Relaxed structures from a DFT study of the reaction Si-N + H2 → Si-H + H-N of one molecule with one Si-N bond in amorphous SiOCN with 11% H (modelled as Si40O40N18C10H14)

They can include metastable forms, forms that only their symmetry keeps from distorting, and reference structures, such as a clean host or a free molecule. Many lattices were held, and may come from another functional. Learned potentials proposed many of the starting structures, and made any amorphous part.

A cell of the film after the reaction (10 C, 16 H, 18 N, 40 O and 40 Si atoms), relaxed in r2SCAN+rVV10:
124
Lattice="11.8071 -0.0246 -0.1788 -0.0242 11.4162 0.0065 -0.1796 0.0069 11.4107" pbc="T T T"
C 0.701 0.829 0.059
C 2.258 3.544 0.129
Si 7.777 4.887 0.202
Si 9.051 7.598 0.18
C 3.381 6.645 0.348
Si 10.753 3.995 0.383
C 4.284 9.693 0.637
H 3.829 10.681 0.583
N 1.536 9.395 0.65
N 6.286 5.408 0.887
Si 1.175 2.364 1.075
Si 2.968 8.478 1.13
O 4.352 1.944 1.268
C 9.187 4.413 1.287
Si 2.744 5.138 1.324
H 5.143 9.729 1.318
N 10.803 10.014 1.381
Si 0.639 10.668 1.414
O 11.673 3.147 1.454
H 9.018 3.471 1.824
H 6.066 5.201 1.848
N 9.157 7.692 1.888
H 9.311 5.207 2.034
O 4.042 4.694 2.256
O 2.003 2.027 2.423
H 0.456 5.318 2.365
H 8.293 7.81 2.413
Si 10.439 8.708 2.454
H 6.562 3.188 2.62
Si 3.577 1.73 2.683
C 1.478 5.535 2.673
O 2.694 8.133 2.697
O 0 7.906 2.885
O 1.105 10.962 2.957
O 3.628 0.238 3.295
Si 1.437 7.273 3.288
N 6.405 3.784 3.435
H 1.695 4.832 3.491
H 8.781 1.81 3.562
Si 4.725 4.141 3.631
O 4.001 2.709 3.889
O 9.871 9.222 3.897
H 9.575 3.295 4.08
Si 2.226 11.318 4.137
C 8.905 2.493 4.416
H 1.341 2.085 4.752
Si 7.279 3.274 4.846
H 4.532 5.056 4.763
O 10.475 0.205 4.883
O 1.566 7.478 4.909
O 2.526 9.954 4.948
Si 10.426 10.028 5.178
C 1.681 1.228 5.349
H 8.606 7.644 5.334
H 0.746 0.779 5.702
Si 9.758 1.451 5.674
O 6.314 2.302 5.744
O 7.554 4.615 5.683
Si 1.56 8.906 5.688
O 0.074 9.516 5.733
H 0.716 6.268 6.106
N 8.087 7.225 6.097
O 9.442 9.766 6.429
O 10.922 2.2 6.546
O 9.95 5.077 6.59
Si 8.405 5.611 6.604
O 8.626 0.791 6.652
Si 2.45 1.976 6.921
N 0.751 5.706 6.947
N 6.799 9.889 6.875
O 4.03 1.685 6.981
O 2.405 3.615 6.99
O 5.55 7.483 7.059
Si 7.028 8.172 7.061
Si 5.586 2.047 7.164
O 3.564 5.976 7.232
O 2.045 8.704 7.19
Si 8.325 10.697 7.165
Si 2.223 5.124 7.569
Si 11.193 5.193 7.642
O 4.042 10.396 7.745
O 6.131 0.731 7.93
Si 11.665 2.171 8.003
Si 5.636 10.603 8.013
O 5.871 3.331 8.091
O 7.88 5.451 8.123
Si 4.601 6.801 8.199
N 1.444 1.471 8.306
Si 2.874 9.425 8.372
N 0.003 3.811 8.736
N 7.578 8.001 8.698
O 10.669 6.284 8.755
O 8.484 10.58 8.775
O 10.758 1.186 8.922
N 2.141 5.35 9.303
Si 7.335 6.441 9.292
C 3.711 8.074 9.276
N 1.804 10.292 9.435
C 5.541 5.83 9.507
Si 5.832 4.009 9.552
Si 7.62 9.452 9.598
N 5.966 10.006 9.606
Si 1.736 0.57 9.817
Si 1.039 4.316 10.132
Si 2.469 6.89 10.062
N 0.908 7.633 10.069
Si 11.333 6.625 10.2
O 11.066 9.85 10.157
O 3.178 1.129 10.372
O 4.692 3.252 10.41
O 7.222 3.813 10.424
Si 0.784 9.295 10.438
Si 10.634 1.286 10.538
Si 4.87 9.021 10.501
O 10.157 2.819 10.76
N 8.144 6.307 10.787
N 8.481 9.19 11.036
O 9.468 0.312 11.078
N -0.159 5.139 11.14
Si 3.571 2.474 11.218
O 10.459 7.468 11.245
Si 5.096 6.377 11.294
O 5.779 7.883 11.271
Si 9.864 10.17 11.257

A cell of the film with the gas or its products, at a minimum along the reaction's path (10 C, 16 H, 18 N, 40 O and 40 Si atoms), relaxed in r2SCAN+rVV10:
124
Lattice="11.2097 -0.1051 0.1623 -0.1026 11.5566 -0.0833 0.1609 -0.0828 11.475" pbc="T T T"
O 4.017 5.96 0.042
H 6.241 1.839 0.235
Si 4.412 4.382 0.211
Si 5.134 7.091 0.241
C 6.135 0.758 0.422
O 10.258 9.083 0.509
Si 3.434 9.297 0.542
Si 0.525 9.858 0.501
O 11.193 1.185 0.565
Si 8.211 7.234 0.659
N 1.821 8.743 0.671
C 6.676 6.191 0.797
Si 7.906 0.354 1.006
Si 4.327 0.603 1.014
H 0.291 3.753 1.097
O 4.478 8.223 1.187
O 8.793 1.704 1.367
O 3.811 10.65 1.382
H 1.658 8.162 1.496
Si 10.381 1.707 1.841
N 0.023 3.277 1.954
N 4.834 4.276 1.953
O 8.846 7.226 2.119
O 0.493 10.44 2.052
O 4.053 1.72 2.229
Si 6.137 5.378 2.348
O 7.77 10.962 2.256
N 7.609 4.665 2.901
Si 8.739 5.976 3.138
Si 4.48 3.048 3.163
O 10.151 5.273 3.24
N 10.477 0.763 3.259
Si 11.171 4.067 3.535
O 5.783 6.502 3.507
Si 10.864 10.731 3.54
O 6.865 8.936 3.625
Si 7.888 10.192 3.674
O 5.935 2.818 3.897
H 0.757 7.985 3.943
N 9.534 9.653 3.938
O 8.387 2.099 4.002
O 1.135 5.09 3.997
Si 7.434 3.406 4.063
Si 6.669 7.537 4.425
Si 9.847 1.658 4.55
H 2.362 3.032 4.59
C 8.415 6.894 4.641
O 10.746 3.003 4.697
C 3.4 3.331 4.794
O 0.556 10.954 4.788
C 0.264 7.746 4.896
Si 9.669 8.25 4.996
H 3.455 11.007 4.974
O 7.406 11.067 4.987
H 4.164 10.856 5.155
Si 0.593 5.952 5.326
H 3.805 2.473 5.363
N 7.875 4.085 5.567
H 0.753 8.393 5.641
Si 8.692 5.585 5.847
O 5.87 7.841 5.799
N 9.786 0.658 5.932
O 4.097 6.006 6.072
Si 3.175 4.663 6.241
N 10.354 5.285 6.252
Si 11.279 -0.076 6.438
Si 8.193 0.23 6.366
O 1.731 5.463 6.376
O 9.159 8.693 6.496
O 7.394 1.614 6.708
O 0.814 1.327 6.894
Si 4.836 7.216 6.876
Si 7.763 3.176 7.014
O 7.933 6.157 7.129
O 0.042 10.467 7.379
O 4.109 8.468 7.615
O 8.241 10.845 7.594
H 3.247 11.359 7.648
O 3.327 3.881 7.704
Si 10.497 4.517 7.786
H 1.572 7.673 7.877
Si 8.614 9.278 7.9
N 9.186 3.419 7.968
O 0.552 3.685 8.034
N 6.556 3.913 7.994
O 5.498 6.392 8.084
Si 6.877 5.59 8.197
Si 0.605 2.087 8.336
O 7.175 8.758 8.503
N 3.143 10.902 8.547
C 1.63 8.346 8.739
Si 3.267 9.219 8.813
Si 0.284 9.601 8.799
O 10.549 5.748 8.88
N 2.064 1.75 9.133
O 4.762 2.145 9.065
Si 3.31 2.946 9.07
Si 6.154 2.915 9.33
C 9.79 8.733 9.257
N 10.412 1.572 9.519
O 7.504 1.963 9.495
Si 9.012 2.647 9.53
C 7.746 6.217 9.636
Si 9.535 6.761 9.631
H 1.486 7.728 9.638
Si 2.486 0.247 9.902
Si 7.028 7.892 9.863
O 5.503 7.743 10.292
C 0.76 10.789 10.269
O 3.715 9.414 10.402
N 5.996 3.933 10.706
Si 10.673 0.371 10.757
C 3.091 3.633 10.82
N 8.805 3.81 10.821
H 2.394 4.481 10.827
H 6.259 0.244 10.882
Si 7.413 4.912 10.928
Si 9.256 9.457 10.912
H 9.658 4.292 11.109
N 9.049 11.153 11.13
O 3.439 0.694 11.197
H 2.594 2.796 11.311
O 9.681 6.545 11.272
N 7.853 8.561 11.288

A cell of the film with the gas or its products, at a minimum along the reaction's path (10 C, 16 H, 18 N, 40 O and 40 Si atoms), relaxed in r2SCAN+rVV10:
124
Lattice="11.2097 -0.1051 0.1623 -0.1026 11.5566 -0.0833 0.1609 -0.0828 11.475" pbc="T T T"
Si 4.389 4.277 0.045
H 6.213 1.806 0.243
Si 5.103 6.997 0.173
C 6.133 0.721 0.42
O 0.031 1.211 0.396
O 10.23 9.03 0.509
Si 0.508 9.773 0.516
Si 8.18 7.205 0.624
Si 3.423 9.202 0.572
C 6.66 6.149 0.748
N 1.803 8.662 0.704
Si 7.919 0.33 0.979
Si 4.337 0.534 1.051
H 0.367 3.686 1.056
O 4.454 8.095 1.167
O 8.831 1.673 1.313
O 3.843 10.56 1.387
H 1.635 8.076 1.524
Si 10.413 1.667 1.811
N 4.813 4.212 1.849
N 0.065 3.229 1.913
O 0.488 10.387 2.049
O 8.814 7.192 2.084
O 7.785 10.948 2.231
O 4.051 1.651 2.25
Si 6.108 5.325 2.287
N 7.589 4.627 2.859
Si 4.472 3.035 3.113
Si 8.724 5.931 3.09
N 10.482 0.728 3.231
O 10.133 5.219 3.154
Si 11.168 4.036 3.48
O 5.785 6.456 3.464
O 6.881 8.89 3.54
Si 10.86 10.699 3.532
Si 7.886 10.157 3.638
O 5.925 2.801 3.857
O 1.119 5.076 3.936
H 0.736 7.957 3.874
N 9.529 9.623 3.916
O 8.368 2.054 3.955
Si 7.426 3.372 4.026
Si 6.681 7.503 4.364
Si 9.831 1.628 4.508
O 10.724 2.979 4.643
H 2.375 3.146 4.551
C 8.424 6.85 4.602
C 3.425 3.415 4.73
C 0.261 7.723 4.837
O 0.549 10.93 4.783
Si 9.667 8.213 4.959
O 7.387 11.015 4.956
H 3.802 2.569 5.336
Si 0.601 5.936 5.269
N 7.905 4.037 5.531
H 0.763 8.372 5.57
Si 8.717 5.541 5.806
O 5.944 7.89 5.755
N 9.765 0.62 5.884
O 4.06 6.198 5.903
Si 3.247 4.794 6.149
N 10.382 5.248 6.214
Si 8.18 0.185 6.327
O 1.746 5.477 6.314
Si 11.255 -0.09 6.418
O 9.182 8.65 6.472
O 7.406 1.576 6.688
Si 4.884 7.264 6.806
O 0.725 1.361 6.869
Si 7.814 3.131 6.985
O 7.993 6.104 7.11
H 3.468 2.01 7.284
O 0.049 10.483 7.388
O 4.191 8.485 7.628
O 8.245 10.803 7.556
O 3.547 4.22 7.66
Si 10.538 4.503 7.758
H 1.609 7.673 7.783
N 9.257 3.358 7.937
O 5.527 6.341 7.949
Si 8.617 9.237 7.867
N 6.634 3.862 7.989
H 3.789 11.358 7.978
H 2.269 1.016 8.137
O 0.605 3.686 8.069
Si 6.899 5.55 8.15
Si 0.527 2.088 8.33
O 7.175 8.725 8.471
Si 3.522 2.808 8.588
N 3.162 10.842 8.591
C 1.648 8.309 8.675
O 10.555 5.736 8.848
Si 3.293 9.151 8.824
Si 0.289 9.554 8.772
N 2.041 1.528 9.005
O 4.935 1.98 9.028
C 9.794 8.699 9.231
Si 6.245 2.838 9.314
O 7.595 1.902 9.505
Si 9.056 2.642 9.532
H 1.489 7.647 9.54
N 10.436 1.557 9.561
C 7.74 6.191 9.599
Si 9.526 6.734 9.598
Si 7.016 7.857 9.829
Si 2.495 0.107 10
O 5.486 7.683 10.239
C 0.766 10.694 10.282
C 3.167 3.513 10.445
H 2.501 4.386 10.382
O 3.686 9.308 10.433
N 6.051 3.87 10.665
Si 10.69 0.31 10.76
N 8.847 3.817 10.797
H 6.246 0.219 10.875
H 2.6 2.726 10.944
Si 7.427 4.883 10.894
Si 9.249 9.413 10.889
H 9.689 4.319 11.078
N 9.061 11.11 11.107
O 9.661 6.524 11.241
O 3.408 0.634 11.259
N 7.831 8.536 11.251
O 4.157 5.781 11.401

A cell of the film after the reaction (10 C, 16 H, 18 N, 40 O and 40 Si atoms), relaxed in r2SCAN+rVV10:
124
Lattice="11.2097 -0.1051 0.1623 -0.1026 11.5566 -0.0833 0.1609 -0.0828 11.475" pbc="T T T"
Si 4.434 4.345 0.082
H 6.22 1.807 0.222
Si 5.138 7.048 0.181
C 6.119 0.724 0.404
O 11.186 1.147 0.5
O 10.237 9.003 0.501
Si 3.444 9.261 0.515
Si 0.512 9.762 0.481
Si 8.217 7.188 0.618
N 1.836 8.677 0.626
C 6.683 6.158 0.746
Si 7.896 0.313 0.972
Si 4.319 0.559 1.029
H 0.241 3.744 1.061
O 4.491 8.179 1.134
O 8.801 1.656 1.317
H 1.695 8.057 1.426
O 3.821 10.596 1.385
Si 10.387 1.66 1.797
N 0.035 3.226 1.912
N 4.843 4.235 1.867
O 0.506 10.373 2.016
O 8.877 7.162 2.067
O 4.043 1.686 2.227
O 7.779 10.937 2.227
Si 6.14 5.337 2.288
N 7.616 4.622 2.845
Si 4.502 3.042 3.115
Si 8.752 5.919 3.091
N 10.503 0.711 3.212
O 10.15 5.193 3.219
Si 11.199 4.009 3.502
O 5.804 6.46 3.464
O 6.901 8.893 3.541
Si 10.887 10.679 3.506
Si 7.911 10.154 3.633
O 5.968 2.763 3.82
O 1.155 5.056 3.942
H 0.76 7.942 3.878
N 9.554 9.611 3.898
O 8.437 2.068 3.961
Si 7.458 3.362 4.007
Si 6.698 7.507 4.365
Si 9.89 1.608 4.514
H 2.44 3.112 4.617
C 8.435 6.849 4.589
O 10.812 2.937 4.67
C 3.484 3.417 4.774
C 0.276 7.706 4.837
O 0.582 10.901 4.754
Si 9.684 8.203 4.949
O 7.444 11.022 4.953
Si 0.611 5.918 5.271
H 3.902 2.587 5.374
N 7.893 4.043 5.515
H 0.774 8.351 5.576
O 5.951 7.897 5.746
Si 8.716 5.539 5.795
N 9.831 0.614 5.903
O 4.042 6.227 5.944
Si 3.259 4.804 6.195
N 10.379 5.233 6.2
Si -0.007 11.501 6.169
Si 8.23 0.187 6.331
O 1.741 5.456 6.333
O 9.176 8.641 6.453
O 7.432 1.571 6.666
Si 4.885 7.308 6.812
O 0.862 1.196 6.953
Si 7.789 3.138 6.965
O 7.978 6.111 7.087
O 0.042 10.366 7.339
H 3.109 2.01 7.489
O 4.209 8.569 7.596
O 8.283 10.8 7.558
O 3.555 4.232 7.71
Si 10.526 4.468 7.735
H 3.464 -0.071 7.816
H 1.659 7.667 7.795
N 9.217 3.367 7.922
Si 8.638 9.227 7.858
O 0.573 3.602 7.99
N 6.595 3.878 7.952
O 5.529 6.392 7.961
Si 6.886 5.562 8.131
Si 0.517 2.008 8.312
O 7.194 8.728 8.465
N 3.058 10.934 8.528
Si 3.425 2.854 8.686
C 1.691 8.312 8.68
O 10.568 5.692 8.838
Si 3.293 9.247 8.774
Si 0.298 9.517 8.767
O 4.864 2.04 9.012
C 9.805 8.666 9.224
Si 6.194 2.873 9.288
N 1.835 1.708 9.401
N 10.352 1.494 9.485
O 7.53 1.915 9.47
Si 9.011 2.616 9.494
C 7.749 6.181 9.579
Si 9.54 6.707 9.577
H 1.584 7.655 9.556
Si 7.033 7.852 9.816
Si 2.438 0.135 9.971
O 5.5 7.707 10.231
H 1.543 2.164 10.272
C 0.732 10.684 10.271
O 3.724 9.435 10.376
C 3.206 3.552 10.572
H 2.434 4.336 10.608
Si 10.641 0.292 10.724
N 6.05 3.9 10.652
N 8.84 3.789 10.775
H 6.23 0.218 10.861
Si 7.443 4.884 10.879
Si 9.258 9.39 10.882
H 9.695 4.286 11.026
N 9.036 11.083 11.107
O 3.387 0.629 11.238
H 2.838 2.707 11.152
O 9.679 6.49 11.219
N 7.849 8.511 11.248
O 4.178 5.84 11.45

A cell of the film with the gas or its products, at a minimum along the reaction's path (10 C, 16 H, 18 N, 40 O and 40 Si atoms), relaxed in r2SCAN+rVV10:
124
Lattice="11.6475 0.0188 0.1176 0.0186 11.5256 -0.0268 0.1177 -0.0266 11.4698" pbc="T T T"
O 2.365 11.381 0.016
H 6.196 3.095 0.378
O 0.138 4.012 0.351
Si 7.412 5.027 0.426
N 4.066 5.787 0.404
O 0.018 6.641 0.531
Si 5.229 7.081 0.627
C 9.286 5.076 0.747
O 7.46 9.299 0.713
Si 8.051 7.801 0.772
O 0.095 0.87 0.911
Si 8.085 10.802 0.948
Si 10.309 3.521 0.951
N 6.844 6.565 1.019
H 3.726 8.918 1.027
N 6.567 3.666 1.146
H 11.545 8.665 1.203
Si 11.208 10.9 1.332
H 10.943 8.442 1.558
C 4.421 8.376 1.676
Si 3.402 5.116 1.861
O 1.787 5.211 1.867
N 9.604 10.535 1.862
Si 0.71 6.444 2.031
H 5.153 9.12 2
O 7.138 0.048 2.056
O 3.994 3.634 2.154
N 9.025 7.669 2.162
O 0.655 10.391 2.287
Si 9.366 5.994 2.396
Si 5.571 3.333 2.539
H 11.259 2.19 2.801
C 10.535 3.012 2.786
N 1.653 7.787 2.768
Si 9.484 9.148 2.933
O 5.634 1.808 3.1
O 3.83 6.093 3.08
Si 3.416 7.68 3.055
H 9.591 2.603 3.18
O 8.269 5.17 3.278
C 10.95 6.009 3.27
Si 6.366 0.379 3.449
Si 0.804 9.197 3.368
O 5.324 10.661 3.679
O 5.905 4.356 3.763
N 10.844 8.813 3.936
O 8.221 9.332 3.944
Si 11.064 4.344 4.046
H 1.775 4.009 4.331
Si 7.014 5.391 4.277
O 6.665 6.992 4.286
Si 10.648 7.256 4.649
N 3.858 8.332 4.574
O 1.567 9.917 4.591
H 8.464 0.333 4.72
N 0.916 4.286 4.8
Si 7.683 8.135 4.928
Si 4.913 9.681 4.926
C 7.423 0.545 5.003
H 7.399 1.594 5.336
O 10.041 4.474 5.339
N 9.087 7.12 5.433
O 0.159 6.905 5.604
O 7.486 4.995 5.797
O 2.608 6.12 5.847
Si 1.083 5.59 5.916
C 6.54 9.225 5.94
Si 2.216 10.164 6.03
N 3.899 10.57 6.012
Si 9.021 5.459 6.144
Si 3.325 7.549 6.062
Si 7.053 11.024 6.494
O 4.71 7.211 6.801
O 1.366 11.369 6.769
N 2.315 8.662 6.952
O 5.761 0.208 7.337
Si 5.922 8.168 7.305
H 3.625 2.014 7.38
O 0.64 5.191 7.415
Si 4.53 10.723 7.617
O 8.173 11.043 7.665
N 9.502 5.211 7.769
H 2.267 3.05 7.869
C 2.838 2.15 8.135
O 6.842 7.056 8.118
Si 1.799 0.584 8.221
H 8.892 5.679 8.443
N 5.289 9.328 8.364
Si 11.038 4.954 8.53
Si 2.296 9.124 8.61
C 3.078 10.858 8.757
O 9.503 1.427 8.867
O 0.749 9.248 9.048
O 4.651 5.779 9.102
Si 8.85 11.453 9.076
O 9.986 10.298 9.196
N 11.541 3.482 9.329
Si 6.17 6.336 9.436
C 0.433 0.617 9.55
H 7.262 4.29 9.607
O 3.178 8.237 9.67
Si 10.738 2.012 9.751
O 11.001 6.014 9.766
Si 11.467 10.426 9.797
Si 3.518 2.338 9.873
Si 4.74 8.784 9.871
O 2.19 4.964 10.098
O 4.428 3.598 10.249
N 7.148 5.128 10.178
Si 3.816 5.105 10.323
O 4.464 1.101 10.364
Si 3.713 11.204 10.439
Si 1.112 3.788 10.473
N 5.748 7.614 10.51
H 6.902 11.236 10.592
C 7.918 0.07 10.754
H 7.824 1.149 10.933
N 2.092 2.427 10.869
O 4.742 10.06 10.896
O 9.27 7.503 11.035
Si 1.309 0.938 11.168
Si 10.416 6.314 11.239
O 10.054 2.342 11.259
O 11.441 10.119 11.377

A cell of the film with the gas or its products, at a minimum along the reaction's path (10 C, 16 H, 18 N, 40 O and 40 Si atoms), relaxed in r2SCAN+rVV10:
124
Lattice="11.6475 0.0188 0.1176 0.0186 11.5256 -0.0268 0.1177 -0.0266 11.4698" pbc="T T T"
O 2.399 11.361 0.04
O 0.119 4.124 0.298
H 6.187 3.088 0.409
Si 7.389 5.027 0.444
N 4.069 5.806 0.391
Si 5.221 7.095 0.629
C 9.276 5.06 0.735
O 11.521 6.886 0.682
Si 8 7.817 0.656
O 7.482 9.327 0.686
O 0.071 0.79 0.887
Si 10.336 3.525 0.926
Si 8.055 10.868 0.945
N 6.843 6.582 1.046
H 3.689 8.902 0.994
N 6.529 3.685 1.172
Si 11.192 10.799 1.367
H 10.062 7.727 1.481
C 4.398 8.397 1.657
Si 3.357 5.167 1.839
O 1.747 5.332 1.774
H 10.927 8.966 1.878
N 9.528 10.719 1.877
O 6.999 0.071 1.986
Si 0.676 6.56 2.016
N 9.148 7.653 1.983
H 5.111 9.168 1.961
O 3.938 3.682 2.161
Si 9.369 5.918 2.39
O 0.658 10.523 2.412
Si 5.513 3.36 2.556
H 11.376 2.248 2.738
C 10.614 3.038 2.752
N 1.624 7.863 2.771
Si 9.677 9.217 2.845
O 5.579 1.84 3.127
O 3.774 6.13 3.071
Si 3.39 7.727 3.052
H 9.705 2.562 3.155
O 8.237 5.183 3.267
C 10.943 6.055 3.271
Si 6.321 0.398 3.425
Si 0.782 9.264 3.425
O 5.294 10.676 3.677
O 5.865 4.386 3.773
O 8.28 9.207 3.776
Si 11.106 4.372 4.026
N 10.847 8.884 4.123
H 1.811 3.974 4.338
Si 6.992 5.395 4.293
O 6.67 6.993 4.283
H 8.457 0.253 4.616
N 3.877 8.339 4.575
O 1.626 9.927 4.625
Si 10.654 7.295 4.699
N 0.955 4.31 4.771
C 7.443 0.527 4.947
Si 7.723 8.142 4.873
Si 4.932 9.688 4.927
H 7.494 1.581 5.262
O 10.054 4.463 5.3
N 9.085 7.1 5.434
O 0.165 6.872 5.631
O 7.499 4.97 5.791
Si 1.121 5.584 5.917
O 2.642 6.124 5.863
C 6.593 9.234 5.903
N 3.94 10.569 6.036
Si 9.038 5.439 6.125
Si 3.362 7.554 6.067
Si 2.256 10.166 6.062
Si 7.101 11.029 6.467
O 4.761 7.221 6.786
O 1.399 11.362 6.801
N 2.359 8.657 6.972
O 5.818 0.209 7.335
Si 5.981 8.171 7.284
H 3.643 2 7.436
O 0.681 5.146 7.408
Si 4.585 10.728 7.629
O 8.237 11.033 7.63
N 9.535 5.178 7.748
H 2.273 3.029 7.901
O 6.877 7.046 8.115
C 2.846 2.136 8.181
Si 1.825 0.558 8.259
H 8.922 5.64 8.424
N 5.356 9.329 8.357
Si 11.07 4.907 8.508
Si 2.339 9.116 8.629
C 3.129 10.849 8.777
O 9.548 1.398 8.863
O 4.673 5.779 9.097
O 0.792 9.227 9.065
Si 8.878 11.431 9.068
O 10.004 10.271 9.246
N 11.577 3.441 9.31
Si 6.192 6.333 9.43
C 0.461 0.566 9.583
H 7.227 4.262 9.645
O 3.241 8.232 9.678
Si 10.782 1.969 9.751
O 11.036 5.97 9.756
Si 3.516 2.333 9.92
Si 4.799 8.795 9.864
Si 11.49 10.368 9.857
O 2.208 4.952 10.08
N 7.143 5.119 10.195
O 4.433 3.598 10.273
Si 3.83 5.108 10.315
O 4.478 1.108 10.408
Si 1.126 3.78 10.461
N 5.797 7.615 10.514
Si 3.748 11.198 10.465
H 6.888 11.241 10.539
C 7.898 0.083 10.716
H 7.791 1.167 10.858
N 2.081 2.417 10.915
O 9.198 7.444 10.924
O 4.8 10.064 10.896
Si 1.317 0.899 11.204
Si 10.39 6.298 11.187
O 10.101 2.34 11.251
O 11.469 9.981 11.425

A cell of the film after the reaction (10 C, 16 H, 18 N, 40 O and 40 Si atoms), relaxed in r2SCAN+rVV10:
124
Lattice="11.6475 0.0188 0.1176 0.0186 11.5256 -0.0268 0.1177 -0.0266 11.4698" pbc="T T T"
O 2.392 11.362 0.02
O 0.141 4.088 0.322
H 6.221 3.056 0.408
Si 7.402 5.015 0.405
N 4.043 5.794 0.374
Si 5.196 7.082 0.591
C 9.294 5.072 0.731
O 11.618 6.835 0.693
Si 7.993 7.802 0.684
O 7.468 9.313 0.702
O 0.091 0.813 0.889
Si 10.341 3.524 0.935
Si 8.073 10.846 0.949
N 6.811 6.552 0.973
H 3.693 8.911 0.994
N 6.557 3.675 1.155
Si 11.174 10.842 1.314
C 4.405 8.389 1.64
Si 3.372 5.148 1.842
O 1.76 5.285 1.839
H 10.705 8.656 1.778
H 5.132 9.149 1.939
N 9.551 10.675 1.863
O 7.036 0.072 1.994
Si 0.695 6.533 2.042
O 3.974 3.671 2.154
N 8.764 7.569 2.249
O 0.614 10.378 2.298
Si 9.377 5.894 2.395
Si 5.549 3.366 2.551
H 11.37 2.252 2.759
C 10.603 3.036 2.769
H 7.885 7.497 2.782
N 1.655 7.825 2.791
Si 9.69 9.114 2.802
Si 3.415 7.71 3.043
O 5.615 1.847 3.125
O 3.824 6.12 3.055
H 9.694 2.558 3.167
O 8.274 5.108 3.289
C 10.943 6.053 3.279
Si 6.348 0.401 3.426
Si 0.8 9.224 3.407
O 5.32 10.673 3.665
O 5.888 4.403 3.768
O 8.359 9.291 3.881
Si 11.095 4.371 4.048
N 10.878 8.86 4.101
H 1.8 3.995 4.334
Si 7.03 5.394 4.297
O 6.762 7.02 4.254
H 8.463 0.261 4.644
N 3.895 8.336 4.562
O 1.646 9.972 4.561
Si 10.674 7.293 4.708
N 0.947 4.302 4.792
Si 7.777 8.194 4.938
Si 4.941 9.691 4.915
C 7.447 0.542 4.958
H 7.49 1.597 5.269
O 10.059 4.477 5.335
N 9.115 7.121 5.478
O 0.182 6.873 5.64
O 7.504 5.004 5.813
Si 1.124 5.58 5.935
O 2.648 6.118 5.864
C 6.589 9.249 5.916
Si 2.255 10.181 6.019
N 3.94 10.577 6.012
Si 3.359 7.556 6.05
Si 9.048 5.461 6.157
Si 7.087 11.051 6.473
O 4.755 7.228 6.779
O 1.395 11.372 6.768
N 2.344 8.67 6.93
O 5.798 0.225 7.333
Si 5.969 8.182 7.283
H 3.625 2.009 7.401
O 0.68 5.165 7.432
Si 4.568 10.737 7.612
O 8.215 11.053 7.637
N 9.533 5.2 7.78
H 2.262 3.037 7.887
O 6.87 7.056 8.103
Si 1.811 0.566 8.232
C 2.836 2.141 8.155
N 5.335 9.34 8.345
Si 11.069 4.939 8.54
H 8.925 5.671 8.453
Si 2.316 9.122 8.591
C 3.108 10.851 8.753
O 9.528 1.414 8.872
O 0.769 9.235 9.026
O 4.666 5.763 9.078
Si 8.865 11.442 9.071
O 9.992 10.28 9.218
N 11.561 3.459 9.327
Si 6.182 6.327 9.408
C 0.448 0.578 9.565
H 7.308 4.292 9.574
O 3.211 8.228 9.636
Si 10.767 1.985 9.754
O 11.029 6.005 9.784
Si 4.766 8.79 9.839
Si 11.476 10.377 9.828
Si 3.519 2.328 9.891
O 2.2 4.947 10.066
N 7.166 5.12 10.154
O 4.432 3.591 10.253
Si 3.821 5.097 10.298
O 4.476 1.098 10.374
Si 3.735 11.195 10.439
Si 1.126 3.776 10.464
N 5.763 7.609 10.481
H 6.89 11.22 10.551
C 7.899 0.07 10.725
H 7.783 1.151 10.88
N 2.09 2.414 10.892
O 4.772 10.052 10.879
O 9.295 7.522 11.066
Si 1.321 0.906 11.179
Si 10.449 6.338 11.25
O 10.092 2.339 11.263
O 11.456 9.999 11.395
